Relaxed structures: Fm-3m CeO2(111) on Fm-3m Li2S(111)

1 cell of CeO2(111) on 1 of Li2S(111), with [1-10] along [10-1]; the film is strained by +4.4% and +4.4% in the plane and −4.5% along its normal. The learned potential PET-MAD placed the film on the substrate, for up to three pairs of terminations. DFT then relaxed up to 6 Å on each side of the interface, with the rest of the substrate held and the rest of the film rigid, and the same atoms of each slab alone.

The interface (6 Ce, 12 Li, 12 O and 6 S atoms), relaxed in r2SCAN+rVV10:
36
Lattice="4.0021 0 0 -2.001 3.4659 0 0 0 50.4" pbc="T T F"
Li 0.004 0.002 7.367
S 2.005 1.157 8.027
Li 0.004 2.313 8.872
Li 2.002 1.155 10.483
S 0.001 2.311 11.311
Li 0 0 12.111
Li 0 2.311 13.745
S 0 0 14.562
Li 2.001 1.155 15.379
Li 0 0 17.013
S 2.001 1.155 17.83
Li 0 2.311 18.647
Li 2.001 1.155 20.28
S 0 2.31 21.092
Li 4.002 0 21.913
Li -0.001 2.31 23.548
S 2 3.465 24.36
Li 2 1.155 25.1
O 2 1.155 26.923
Ce 1.999 3.464 27.551
O -0.002 2.31 28.29
O 2 3.465 29.762
Ce -0.002 2.31 30.515
O 2 1.155 31.247
O -0.001 2.31 32.768
Ce 2 1.155 33.501
O 2 3.465 34.235
O 2 1.155 35.759
Ce 1.999 3.465 36.492
O -0.001 2.31 37.226
O 2 3.465 38.746
Ce -0.005 2.312 39.474
O 2.002 1.154 40.218
O 0.001 2.31 41.666
Ce 2.002 1.152 42.427
O 0.002 0 43.065

The strained slab of Fm-3m CeO2(111) alone (6 Ce and 12 O atoms), relaxed in r2SCAN+rVV10:
18
Lattice="4.0021 0 0 -2.001 3.4659 0 0 0 30.24" pbc="T T F"
O 1.999 1.153 7.014
Ce 1.999 3.465 7.675
O -0.002 2.309 8.42
O 1.999 3.465 9.878
Ce -0.002 2.31 10.637
O 1.999 1.154 11.371
O -0.002 2.31 12.892
Ce 1.999 1.155 13.624
O 1.999 3.465 14.359
O 1.999 1.154 15.883
Ce 1.999 3.465 16.616
O -0.002 2.309 17.35
O 2 3.464 18.869
Ce -0.006 2.312 19.598
O 2.002 1.154 20.342
O 0 2.31 21.79
Ce 2.001 1.152 22.551
O 0.002 0 23.188
